Relaxed structures from a DFT study of interstitial H near the interface of amorphous HfO2 on amorphous InGa3Zn2O8

They can include metastable forms and reference structures, such as a clean host or a free molecule. Learned potentials proposed many of the starting structures, and made any amorphous part.

A periodic cell (Ga30HHf40In10O160Zn20, net moment 1 μB), relaxed in r2SCAN:
261
Lattice="11 0 0 0 11 0 0 0 25.96" pbc="T T T"
O 6.314 8.368 0.017
Ga 0.942 4.843 0.138
H 0.416 0.392 0.337
O 4.379 0.008 0.64
Ga 1.866 9.368 0.578
O 4.547 5.751 0.758
O 10.368 5.856 0.894
O 0.465 8.191 0.879
O 3.482 8.468 0.911
Zn 4.878 1.889 0.988
In 9.627 2.415 0.997
O 7.692 9.908 1.376
O 1.877 5.517 1.642
O 7.213 5.837 1.726
O 1.02 10.655 1.702
Zn 7.297 0.803 1.798
Zn 7.092 7.949 1.801
In 9.785 9.776 1.81
Zn 5.742 4.561 2.136
Ga 4.503 9.8 2.084
O 3.278 2.067 2.208
O 6.309 2.623 2.17
O 0.594 2.815 2.227
Ga 0.548 6.784 2.238
O 9.05 7.729 2.37
O 9.33 0.849 2.467
Ga 1.622 1.269 2.462
In 3.52 6.763 2.527
O 9.054 3.743 2.586
Zn 2.688 3.885 2.599
Ga 8.923 5.647 2.559
O 5.225 8.118 2.91
O 5.774 0.035 3.029
O 1.755 7.928 3.064
O 3.24 10.306 3.341
O 4.257 4.878 3.39
O 10.66 5.767 3.514
Zn 7.668 2.863 3.654
Ga 0.09 3.954 3.72
Zn 4.204 1.054 3.775
Ga 1.5 9.635 3.819
O 10.444 9.618 3.902
O 1.202 0.701 4.191
O 8.24 6.035 4.337
O 1.852 4.086 4.423
In 10.094 0.765 4.528
In 9.166 7.926 4.516
Ga 6.803 10.651 4.495
Ga 5.588 7.931 4.732
O 7.218 8.895 4.688
O 3.281 6.75 4.891
O 8.043 0.988 4.952
O 10.228 2.93 4.995
O 6.64 3.554 5.085
Ga 3.353 4.924 5.153
O 3.714 2.003 5.297
Ga 7.22 5.187 5.566
O 1.653 9.265 5.634
O 5.872 6.425 5.682
O 5.882 0.223 5.976
In 1.943 1.296 6.105
Ga 2.756 7.927 6.15
Zn 5.105 2.94 6.193
O 4.571 8.662 6.274
O 9.766 7.929 6.487
O 10.839 0.333 6.578
Ga 7.476 1.119 6.791
Ga 10.422 3.423 6.764
O 4.039 4.514 6.836
Zn 0.075 9.317 6.768
Ga 4.737 10.346 7.095
O 1.054 2.738 7.31
O 7.898 5.202 7.303
O 10.503 5.175 7.257
O 3.043 0.007 7.418
Zn 5.64 7.184 7.406
O 6.32 2.322 7.588
O 9.096 2.329 7.579
Ga 9.1 6.627 7.627
O 1.987 7.454 7.745
O 8.327 10.77 7.809
Ga 9.948 0.639 8.24
O 7.387 7.656 8.213
Zn 0.881 5.889 8.289
O 5.778 10.384 8.589
In 7.683 3.61 8.719
O 0.381 9.863 8.701
Ga 4.174 4.663 8.777
O 4.515 6.659 8.877
Ga 7.433 9.421 8.854
Ga 2.199 10.36 8.938
Zn 1.706 2.695 9.046
O 3.733 2.865 9.127
Zn 5.489 1.482 9.161
O 10.174 6.911 9.22
Ga 2.819 7.399 9.461
O 5.972 4.62 9.584
O 2.333 5.478 9.595
O 3.451 9.178 9.592
O 1.941 0.812 9.992
Ga 10.69 8.721 10.037
O 9.925 1.031 10.082
O 7.164 2.046 10.115
O 8.913 9.356 10.147
In 6.316 6.635 10.17
O 8.813 4.167 10.507
O 6.395 8.821 10.486
O 1.313 7.874 10.607
Ga 9.523 5.879 10.689
Ga 4.846 9.871 10.7
O 4.837 0.688 10.761
O 1.085 3.183 10.778
Ga 8.298 0.905 11.002
Zn 0.516 0.511 11.217
In 3.363 2.052 11.15
O 8.126 6.88 11.197
Ga 1.816 4.861 11.409
Zn 7.219 3.447 11.642
O 3.503 4.076 11.67
O 10.96 5.378 11.684
Ga 7.911 8.81 11.7
O 5.14 6.646 11.889
O 0.067 9.656 11.853
In 10.29 3.121 12.049
O 7.622 10.686 12.205
O 4.464 9.357 12.411
O 8.393 2.06 12.514
Ga 4.765 5.025 12.529
Ga 1.121 8.1 12.495
O 2.068 6.386 12.801
O 2.913 1.077 12.914
O 0.089 1.32 12.954
O 6.06 3.854 13.058
Zn 5.663 8.046 13.195
O 1.24 3.8 13.35
O 10.571 7.479 13.415
O 7.563 8.263 13.404
Zn 10.323 10.44 13.458
Zn 3.41 10.296 13.6
O 9.606 4.262 13.731
Hf 0.175 5.564 13.841
Hf 7.4 0.844 14.063
Hf 1.761 2.095 14.143
O 2.102 8.676 14.055
O 4.217 5.282 14.316
Zn 8.957 7.59 14.541
Hf 3.12 6.94 14.666
O 8.839 10.7 14.728
O 5.717 1.879 14.89
O 4.888 7.91 14.969
O 0.286 10.535 15.13
Hf 5.318 3.83 15.163
O 6.139 10.486 15.223
O 8.531 2.158 15.304
O 1.596 5.724 15.31
O 3.049 10.847 15.427
O 3.176 2.884 15.483
O 7.037 4.946 15.581
O 9.991 5.95 15.589
Hf 8.877 4.173 15.673
O 0.686 1.935 15.849
Hf 9.957 0.847 16.08
O 7.988 7.853 16.186
Hf 1.539 9.442 16.15
Hf 4.731 0.621 16.267
Hf 6.17 8.759 16.366
O 2.653 7.663 16.593
O 10.941 8.098 16.781
O 10.975 4.06 16.956
Hf 0.606 6.175 17.018
Hf 1.895 3.009 17.188
O 5.304 3.984 17.164
O 4.739 9.8 17.474
O 9.95 10.407 17.539
O 5.459 7.219 17.604
O 6.063 1.181 17.704
O 8.428 4.323 17.653
Hf 6.785 5.605 17.812
Hf 9.079 8.496 17.811
O 3.524 1.789 17.866
O 9.569 1.864 17.858
O 2.105 10.099 17.905
O 2.154 4.878 17.994
O 7.349 9.612 18.017
Hf 3.647 8.122 18.401
O 1.065 1.821 18.678
O 8.188 6.832 18.721
Hf 5.309 2.809 18.843
Hf 10.062 3.677 18.806
O 10.742 5.799 18.865
O 1.675 7.607 19.079
Hf 10.161 0.484 19.232
Hf 2.738 0.471 19.323
Hf 6.579 0.025 19.351
O 6.103 4.759 19.467
O 3.843 6.457 19.648
O 10.092 8.428 19.605
O 7.006 2.124 19.84
Hf 1.797 5.694 19.899
O 4.721 0.948 20.003
O 3.513 9.472 20.01
O 8.85 4.525 20.188
O 0.821 10.781 20.195
O 8.481 10.836 20.179
O 0.735 3.981 20.288
O 4.199 3.445 20.433
Hf 9.45 6.468 20.432
O 9.865 2.134 20.451
Hf 0.864 8.786 20.584
O 6.25 9.791 21.01
O 2.443 1.608 21.081
Hf 4.76 5.332 21.155
Hf 7.694 3.294 21.315
O 0.391 6.785 21.312
Hf 0.632 2.324 21.393
O 8.115 7.682 21.372
O 2.681 5.608 21.735
Hf 4.441 9.054 21.839
Hf 8.201 9.634 21.879
Hf 4.252 2.014 21.998
O 6.648 4.899 22
O 5.345 7.182 22.017
O 10.315 9.475 22.025
O 2.341 8.453 22.074
O 9.128 5.608 22.434
O 6.261 2.147 22.495
O 4.243 10.959 22.498
O 4.263 3.983 22.898
Hf 7.269 6.657 22.947
O 0.556 0.903 23.024
O 8.707 2.83 23.014
O 0.497 3.446 23.079
Hf 1.69 6.798 23.057
O 7.299 8.685 23.546
O 8.71 10.817 23.54
Hf 10.719 10.253 23.842
Hf 9.669 4.403 23.93
O 3.184 1.72 23.97
O 0.436 8.268 24.031
O 4.301 8.915 24.016
Hf 7.125 2.159 24.394
O 3.138 6.338 24.409
Hf 1.244 2.176 24.486
O 0.359 5.783 24.457
O 5.847 5.941 24.491
Hf 3.97 10.867 24.528
O 6.079 0.293 24.6
O 8.572 6.43 24.707
Hf 4.17 4.466 24.778
O 1.978 10.354 24.992
O 8.157 3.817 25.24
Hf 7.504 9.964 25.187
O 5.473 2.999 25.385
Hf 4.665 7.441 25.367
Hf 10.237 7.362 25.369
O 10.796 3.434 25.539
O 2.367 3.758 25.456
O 9.551 9.347 25.506
O 10.947 0.913 25.609
Zn 7.236 5.415 25.826
O 8.094 1.182 25.927

A periodic cell (Ga30HHf40In10O160Zn20, net moment 1 μB), relaxed in r2SCAN:
261
Lattice="11 0 0 0 11 0 0 0 25.96" pbc="T T T"
O 0.99 1.231 0.223
Ga 0.874 4.811 0.233
O 4.547 5.718 0.736
O 0.628 7.864 0.706
O 4.405 10.983 0.66
Ga 1.889 9.147 0.812
O 10.266 5.76 0.95
Zn 4.801 1.904 1.009
In 9.557 2.563 1.05
O 3.584 8.407 0.953
O 7.674 9.931 1.349
Zn 7.28 0.836 1.736
O 1.861 5.469 1.715
O 7.197 5.873 1.718
Zn 7.111 7.948 1.797
In 9.757 9.854 1.846
O 0.955 10.344 1.913
Ga 1.409 1.303 2.087
O 6.285 2.626 2.118
Zn 5.743 4.571 2.138
Ga 4.575 9.782 2.114
O 3.176 2.027 2.164
O 0.52 2.991 2.265
Ga 0.524 6.74 2.264
O 9.116 7.78 2.314
O 9.336 0.918 2.422
In 3.518 6.744 2.542
O 8.899 3.764 2.631
Ga 8.905 5.643 2.559
Zn 2.678 3.826 2.686
O 5.281 8.09 2.911
O 5.782 0.072 3.015
O 1.734 7.964 2.98
O 4.259 4.874 3.402
O 3.312 10.2 3.393
O 10.625 5.795 3.579
Zn 4.04 1.013 3.713
Zn 7.571 2.829 3.683
Ga 0.145 4.019 3.816
Ga 1.479 9.72 3.751
O 1.191 0.781 4.03
O 10.311 9.69 3.984
O 8.168 6.118 4.295
In 10.098 0.834 4.502
O 1.884 4.119 4.517
In 9.144 7.968 4.506
Ga 6.789 10.701 4.487
Ga 5.602 7.965 4.737
O 7.211 8.947 4.702
O 8.029 1.051 4.928
O 3.26 6.791 4.862
O 10.231 2.975 5.022
O 6.576 3.608 5.079
Ga 3.398 4.979 5.185
O 3.715 1.978 5.274
Ga 7.199 5.228 5.543
O 1.614 9.297 5.571
O 5.837 6.449 5.689
O 5.899 0.245 5.992
In 1.911 1.308 6.018
Ga 2.743 7.992 6.113
Zn 5.08 2.923 6.184
O 4.566 8.693 6.271
O 9.768 7.928 6.477
O 10.841 0.366 6.551
Zn 0.039 9.355 6.71
Ga 7.478 1.136 6.789
Ga 10.441 3.43 6.794
O 4.053 4.52 6.859
Ga 4.733 10.379 7.094
O 1.07 2.724 7.308
O 7.912 5.222 7.267
O 10.518 5.181 7.281
O 3.025 0.02 7.376
Zn 5.634 7.223 7.411
O 6.32 2.345 7.578
O 9.098 2.337 7.575
Ga 9.114 6.638 7.621
O 2.025 7.467 7.726
O 8.334 10.776 7.789
Ga 9.952 0.649 8.225
O 7.39 7.668 8.212
Zn 0.919 5.907 8.271
O 5.77 10.408 8.6
In 7.691 3.631 8.677
O 0.382 9.865 8.673
Ga 4.191 4.665 8.793
Ga 7.441 9.438 8.846
O 4.538 6.663 8.886
Ga 2.201 10.359 8.896
Zn 1.753 2.67 9.03
Zn 5.47 1.526 9.168
O 3.764 2.862 9.154
O 10.198 6.924 9.215
Ga 2.845 7.408 9.455
O 6.001 4.627 9.609
O 2.36 5.477 9.599
O 3.461 9.194 9.577
O 1.955 0.792 9.982
Ga 10.711 8.714 10.015
O 9.919 1.041 10.066
O 7.18 2.054 10.078
O 8.936 9.358 10.131
In 6.326 6.656 10.18
O 8.861 4.174 10.454
O 6.42 8.844 10.483
O 1.334 7.864 10.603
Ga 9.555 5.888 10.676
Ga 4.861 9.895 10.68
O 4.863 0.716 10.793
O 1.123 3.157 10.774
Ga 8.298 0.928 11.008
Zn 0.499 0.472 11.165
In 3.335 2.012 11.196
O 8.147 6.876 11.188
Ga 1.84 4.827 11.405
Zn 7.202 3.472 11.538
O 3.538 4.046 11.681
O 10.976 5.347 11.69
Ga 7.946 8.814 11.684
O 5.08 6.706 11.865
O 0.082 9.632 11.86
In 10.257 3.144 11.994
O 7.685 10.687 12.218
O 4.499 9.383 12.396
O 8.336 2.104 12.504
Ga 4.739 5.08 12.508
Ga 1.137 8.073 12.492
O 2.103 6.356 12.818
O 2.837 0.979 12.938
O 10.997 1.316 12.861
O 6.226 4.124 12.98
Zn 5.683 8.076 13.189
O 1.306 3.771 13.341
O 10.587 7.441 13.411
O 7.582 8.262 13.382
Zn 10.35 10.416 13.465
Zn 3.448 10.245 13.638
O 9.712 4.199 13.795
Hf 0.237 5.546 13.857
Hf 7.415 0.817 14.073
Hf 1.594 2.003 14.089
O 2.109 8.641 14.065
O 4.277 5.254 14.354
Zn 8.924 7.496 14.52
O 5.737 2.024 14.699
Hf 3.169 6.934 14.693
O 8.894 10.673 14.741
Hf 5.689 4.013 15.034
O 4.91 7.951 14.97
O 0.465 10.711 15.072
O 8.495 2.141 15.329
O 6.104 10.616 15.274
O 1.648 5.689 15.354
O 3.08 2.504 15.497
O 3.27 10.614 15.535
O 7.283 5.066 15.582
O 10.054 5.964 15.606
O 0.481 2.106 15.788
Hf 9.092 4.113 15.77
Hf 9.942 0.832 16.102
Hf 4.603 0.994 16.103
O 7.939 7.886 16.144
Hf 1.563 9.449 16.147
Hf 6.156 8.86 16.412
O 2.702 7.667 16.601
O 10.987 8.102 16.714
O 5.396 3.928 17.032
O 10.942 4.092 17.014
Hf 0.67 6.197 17.062
Hf 1.838 2.977 17.156
O 5.465 7.173 17.548
O 10.078 10.373 17.514
O 5.942 1.192 17.615
O 8.421 4.255 17.696
Hf 9.123 8.479 17.729
Hf 6.829 5.614 17.791
O 3.485 1.85 17.891
O 9.513 1.811 17.892
O 4.924 9.699 17.931
O 7.47 9.675 17.906
O 2.123 10.086 17.907
O 2.171 4.819 18.005
Hf 3.679 8.064 18.425
O 1.036 1.792 18.601
O 8.232 6.826 18.663
Hf 5.272 2.831 18.796
Hf 10.037 3.628 18.861
O 10.744 5.741 18.888
O 1.649 7.495 18.978
Hf 6.378 10.91 19.204
Hf 10.037 0.394 19.262
Hf 2.65 0.488 19.316
O 6.052 4.766 19.414
O 10.132 8.416 19.532
O 3.829 6.45 19.689
O 6.904 2.085 19.795
Hf 1.771 5.606 19.913
O 4.614 0.912 19.994
O 3.231 9.395 20.099
O 8.323 10.785 20.118
O 8.834 4.506 20.229
O 0.75 10.781 20.192
O 0.71 3.886 20.306
O 4.169 3.425 20.421
Hf 9.461 6.474 20.419
O 9.802 2.069 20.48
Hf 0.964 8.75 20.491
O 6.111 9.701 20.931
O 2.355 1.589 21.148
Hf 4.737 5.299 21.169
Hf 7.636 3.223 21.275
O 0.41 6.78 21.255
O 8.03 7.645 21.288
Hf 0.538 2.276 21.485
O 2.644 5.561 21.746
Hf 8.054 9.584 21.784
Hf 4.337 9.006 21.866
O 10.213 9.46 21.886
Hf 4.222 1.974 21.971
O 6.639 4.862 21.971
O 5.291 7.149 22.046
O 2.265 8.426 22.168
O 9.151 5.669 22.43
O 6.235 2.101 22.492
O 4.229 10.924 22.508
O 4.242 3.938 22.892
Hf 7.258 6.622 22.925
O 8.659 2.842 22.997
O 0.424 3.485 23.065
Hf 1.632 6.734 23.077
O 0.47 0.884 23.249
O 7.277 8.636 23.518
O 8.64 10.752 23.463
Hf 10.582 10.134 23.677
Hf 9.645 4.402 23.919
O 0.262 8.178 23.913
O 3.207 1.663 24.019
O 4.276 8.914 24.044
Hf 7.125 2.155 24.392
O 3.149 6.361 24.376
O 0.328 5.753 24.52
O 5.846 5.902 24.474
O 6.097 0.264 24.609
Hf 1.333 2.28 24.56
Hf 4.06 10.853 24.563
O 8.532 6.368 24.699
Hf 4.189 4.469 24.773
Hf 7.522 9.927 25.172
O 1.987 10.186 25.189
O 8.138 3.785 25.266
O 5.455 2.965 25.369
O 2.364 3.867 25.442
Hf 10.184 7.329 25.38
Hf 4.68 7.411 25.365
O 10.735 3.407 25.521
O 9.595 9.373 25.506
H 1.574 0.035 25.625
Zn 7.218 5.389 25.84
O 8.193 1.155 25.854
O 6.351 8.338 25.945

A periodic cell (Ga30HHf40In10O160Zn20, net moment 1 μB), relaxed in r2SCAN:
261
Lattice="11 0 0 0 11 0 0 0 25.96" pbc="T T T"
O 6.344 8.371 0.031
O 1.003 1.216 0.196
Ga 1.871 9.175 0.625
Ga 0.828 4.453 0.68
O 4.537 5.71 0.727
O 0.63 7.861 0.738
O 4.441 10.984 0.657
O 3.542 8.403 0.937
Zn 4.566 1.975 0.968
In 9.285 2.555 0.956
O 10.32 5.678 0.965
O 7.714 10.003 1.414
Zn 6.862 0.774 1.562
O 7.2 5.867 1.707
O 1.906 5.489 1.843
Zn 7.125 7.96 1.823
In 9.808 9.855 1.807
O 1.045 10.28 1.884
Ga 1.115 1.302 2.136
O 6.146 2.612 2.088
Zn 5.722 4.597 2.091
Ga 4.51 9.743 2.11
O 3.035 1.965 2.185
O 0.634 3.223 2.231
O 10.027 0.996 2.252
Ga 0.525 6.751 2.285
O 9.117 7.759 2.289
In 3.492 6.752 2.528
O 8.795 3.699 2.604
Ga 8.887 5.59 2.573
Zn 2.785 3.751 2.862
O 5.269 8.06 2.877
O 5.703 0.038 3.028
O 1.694 7.886 3.13
O 4.313 4.902 3.442
O 3.328 10.102 3.473
Zn 7.431 2.791 3.637
O 10.584 5.799 3.584
Zn 3.928 0.957 3.703
Ga 1.486 9.675 3.724
Ga 0.253 4.112 3.897
O 1.202 0.777 4.045
O 10.269 9.698 3.957
O 8.148 6.088 4.286
In 10.112 0.834 4.487
In 9.098 7.965 4.477
Ga 6.77 10.649 4.451
O 1.956 4.247 4.625
Ga 5.491 7.902 4.729
O 7.141 8.89 4.68
O 8.028 1.029 4.802
O 3.433 6.913 4.875
O 10.317 2.982 4.995
O 6.575 3.569 5.116
Ga 3.517 5.09 5.23
O 3.686 1.952 5.27
Ga 7.203 5.199 5.55
O 1.605 9.347 5.586
O 5.854 6.425 5.724
O 5.93 0.254 5.968
In 1.902 1.252 6.046
Ga 2.76 8.068 6.125
Zn 5.047 2.889 6.192
O 4.59 8.716 6.323
O 9.758 7.921 6.442
O 10.828 0.359 6.538
Ga 7.493 1.156 6.73
Zn 0.014 9.349 6.701
Ga 10.462 3.428 6.782
O 4.087 4.522 6.888
Ga 4.771 10.408 7.098
O 1.056 2.676 7.332
O 7.936 5.212 7.267
O 10.545 5.181 7.255
O 3.055 0.021 7.4
Zn 5.659 7.247 7.425
O 9.089 2.338 7.52
O 6.323 2.332 7.569
Ga 9.125 6.639 7.605
O 2.053 7.462 7.713
O 8.339 10.784 7.747
Ga 9.946 0.661 8.205
O 7.415 7.674 8.212
Zn 0.939 5.907 8.256
O 5.796 10.424 8.608
In 7.694 3.625 8.666
O 0.403 9.861 8.66
Ga 4.213 4.669 8.815
Ga 7.46 9.449 8.833
O 4.558 6.663 8.898
Ga 2.219 10.354 8.911
Zn 1.771 2.673 9.038
Zn 5.488 1.518 9.169
O 3.779 2.864 9.162
O 10.213 6.926 9.194
Ga 2.861 7.407 9.454
O 6.021 4.626 9.63
O 2.37 5.481 9.596
O 3.479 9.191 9.591
O 1.97 0.79 9.993
O 9.923 1.05 10.043
Ga 10.723 8.719 10.003
O 7.193 2.057 10.069
O 8.948 9.369 10.115
In 6.34 6.661 10.189
O 8.872 4.176 10.439
O 6.432 8.845 10.478
O 1.343 7.868 10.596
Ga 9.568 5.89 10.655
Ga 4.878 9.897 10.691
O 4.881 0.719 10.801
O 1.125 3.162 10.774
Ga 8.308 0.934 11
Zn 0.499 0.481 11.156
In 3.352 2.013 11.202
O 8.169 6.884 11.179
Ga 1.843 4.832 11.405
Zn 7.2 3.482 11.528
O 3.542 4.052 11.678
O 10.981 5.357 11.682
Ga 7.959 8.819 11.674
O 0.083 9.637 11.847
O 5.094 6.712 11.873
In 10.258 3.151 11.989
O 7.695 10.691 12.207
O 4.521 9.395 12.409
O 8.336 2.11 12.494
Ga 4.742 5.086 12.508
Ga 1.139 8.079 12.485
O 2.104 6.362 12.814
O 2.843 0.986 12.944
O 10.998 1.32 12.853
O 6.219 4.114 12.98
Zn 5.694 8.08 13.201
O 1.301 3.778 13.34
O 10.592 7.454 13.41
O 7.594 8.266 13.371
Zn 10.343 10.418 13.452
Zn 3.452 10.249 13.643
O 9.704 4.209 13.782
Hf 0.23 5.555 13.849
Hf 7.406 0.821 14.063
Hf 1.595 2.011 14.085
O 2.111 8.648 14.058
O 4.266 5.258 14.351
Zn 8.924 7.509 14.524
O 5.726 2.02 14.697
Hf 3.163 6.939 14.691
O 8.884 10.678 14.728
Hf 5.668 4.008 15.034
O 4.903 7.955 14.973
O 0.449 10.704 15.063
O 8.487 2.147 15.314
O 1.635 5.698 15.349
O 6.099 10.618 15.28
O 3.076 2.515 15.498
O 3.26 10.619 15.539
O 7.257 5.071 15.574
O 10.035 5.974 15.595
O 0.482 2.096 15.785
Hf 9.069 4.125 15.753
Hf 9.93 0.834 16.09
Hf 4.596 0.995 16.107
O 7.924 7.902 16.141
Hf 1.548 9.449 16.141
Hf 6.139 8.865 16.424
O 2.687 7.669 16.599
O 10.971 8.104 16.713
O 5.381 3.916 17.032
O 10.921 4.092 16.996
Hf 0.651 6.198 17.057
Hf 1.822 2.976 17.156
O 5.444 7.169 17.549
O 10.052 10.372 17.501
O 5.924 1.185 17.627
O 8.399 4.254 17.678
Hf 9.103 8.477 17.733
Hf 6.801 5.608 17.792
O 3.463 1.846 17.892
O 9.489 1.809 17.876
O 4.905 9.694 17.943
O 7.451 9.672 17.928
O 2.093 10.092 17.9
O 2.145 4.82 18.004
Hf 3.656 8.062 18.427
O 1.008 1.795 18.601
O 8.205 6.824 18.661
Hf 5.252 2.824 18.805
Hf 10.009 3.627 18.841
O 10.716 5.744 18.876
O 1.623 7.498 18.981
Hf 10.01 0.391 19.247
Hf 6.363 10.909 19.229
Hf 2.631 0.481 19.313
O 6.026 4.76 19.414
O 10.102 8.423 19.539
O 3.801 6.449 19.687
O 6.883 2.081 19.806
Hf 1.739 5.609 19.912
O 4.59 0.909 19.998
O 3.209 9.404 20.091
O 8.315 10.78 20.14
O 8.8 4.503 20.203
O 0.716 10.787 20.195
O 0.673 3.888 20.296
O 4.142 3.423 20.425
Hf 9.431 6.467 20.413
O 9.762 2.071 20.461
Hf 0.938 8.751 20.504
O 6.102 9.713 20.964
O 2.325 1.591 21.13
Hf 4.698 5.298 21.175
Hf 7.618 3.237 21.276
O 0.372 6.774 21.256
O 8.019 7.648 21.296
Hf 0.502 2.26 21.448
O 2.612 5.552 21.74
Hf 8.064 9.582 21.81
Hf 4.314 9.003 21.862
O 10.228 9.431 21.926
Hf 4.174 1.981 21.974
O 6.589 4.85 21.976
O 5.276 7.146 22.034
O 2.248 8.408 22.149
O 9.074 5.625 22.409
O 6.18 2.101 22.477
O 4.156 10.923 22.507
O 4.187 3.952 22.912
Hf 7.234 6.612 22.918
O 8.597 2.836 23.013
O 0.392 3.482 23.032
Hf 1.594 6.713 23.085
O 0.444 0.901 23.233
O 7.277 8.62 23.537
O 8.66 10.733 23.493
Hf 10.627 10.118 23.713
Hf 9.626 4.415 23.931
O 3.171 1.695 24.002
O 0.33 8.196 23.977
O 4.305 8.902 24.028
Hf 7.016 2.147 24.361
O 0.216 5.747 24.369
O 3.129 6.37 24.387
Hf 1.3 2.333 24.487
O 5.828 5.911 24.474
Hf 3.972 10.836 24.549
O 6.076 0.24 24.573
O 8.53 6.343 24.709
Hf 4.103 4.497 24.795
O 1.998 10.213 25.081
Hf 7.527 9.92 25.168
O 8.096 3.751 25.302
O 5.375 2.964 25.361
Hf 10.236 7.243 25.381
Hf 4.688 7.426 25.361
O 10.689 3.324 25.54
O 2.303 3.849 25.53
O 9.598 9.347 25.519
H 1.435 0.344 25.834
Zn 7.193 5.394 25.829
O 8.052 1.132 25.881
